Relaxed crystal structures

Sr2SnO4 (P42/ncm), relaxed in r2SCAN:
{"group": "P4_2/ncm", "origin": 2, "cell": {"a": 5.775, "c": 12.499}, "sites": [["Sn", "4d", 0, 0, 0], ["Sr", "8i", 0.9882, 0.9882, 0.3532], ["O", "4a", 0.75, 0.25, 0], ["O", "4e", 0.25, 0.25, 0.9752], ["O", "8i", 0.0366, 0.0366, 0.1629]]}

PbMg2O4 (P4122), relaxed in r2SCAN:
{"group": "P4_122", "cell": {"a": 6.226, "c": 8.819}, "sites": [["Mg", "4a", 0, 0.2268, 0], ["Pb", "4b", 0.5, 0.2255, 0], ["Mg", "4c", 0.251, 0.251, 0.375], ["O", "8d", 0.9975, 0.7583, 0.2624], ["O", "8d", 0.5238, 0.2444, 0.2486]]}

Mg2SnO4 (Imma), relaxed in r2SCAN:
{"group": "Imma", "cell": {"a": 6.041, "b": 6.213, "c": 8.583}, "sites": [["Mg", "4e", 0, 0.25, 0.1369], ["Sn", "4b", 0, 0, 0.5], ["Mg", "4d", 0.25, 0.25, 0.75], ["O", "8h", 0, 0.9818, 0.2638], ["O", "8i", 0.2662, 0.25, 0.9961]]}

Mg2SnO4 (R3m), no spin, relaxed in r2SCAN:
{"group": "R3m", "cell": {"a": 6.041, "c": 15.072}, "sites": [["Sn", "3a", 0, 0, 0.125], ["Mg", "3a", 0, 0, 0.8622], ["Sn", "3a", 0, 0, 0.498], ["Mg", "9b", 0.5066, 0.4934, -0.0069], ["O", "3a", 0, 0, 0.2546], ["O", "3a", 0, 0, 0.7332], ["O", "9b", 0.1769, 0.8231, 0.075], ["O", "9b", 0.8235, 0.1765, 0.9097]]}

Mg2SnO4 (Pnma), relaxed in r2SCAN:
{"group": "Pnma", "cell": {"a": 10.251, "b": 6.094, "c": 5.199}, "sites": [["Mg", "4a", 0, 0, 0], ["Mg", "4c", 0.2757, 0.25, 0.9854], ["Sn", "4c", 0.1082, 0.25, 0.4536], ["O", "4c", 0.0898, 0.25, 0.8218], ["O", "4c", 0.4357, 0.25, 0.2241], ["O", "8d", 0.1716, 0.0034, 0.2434]]}
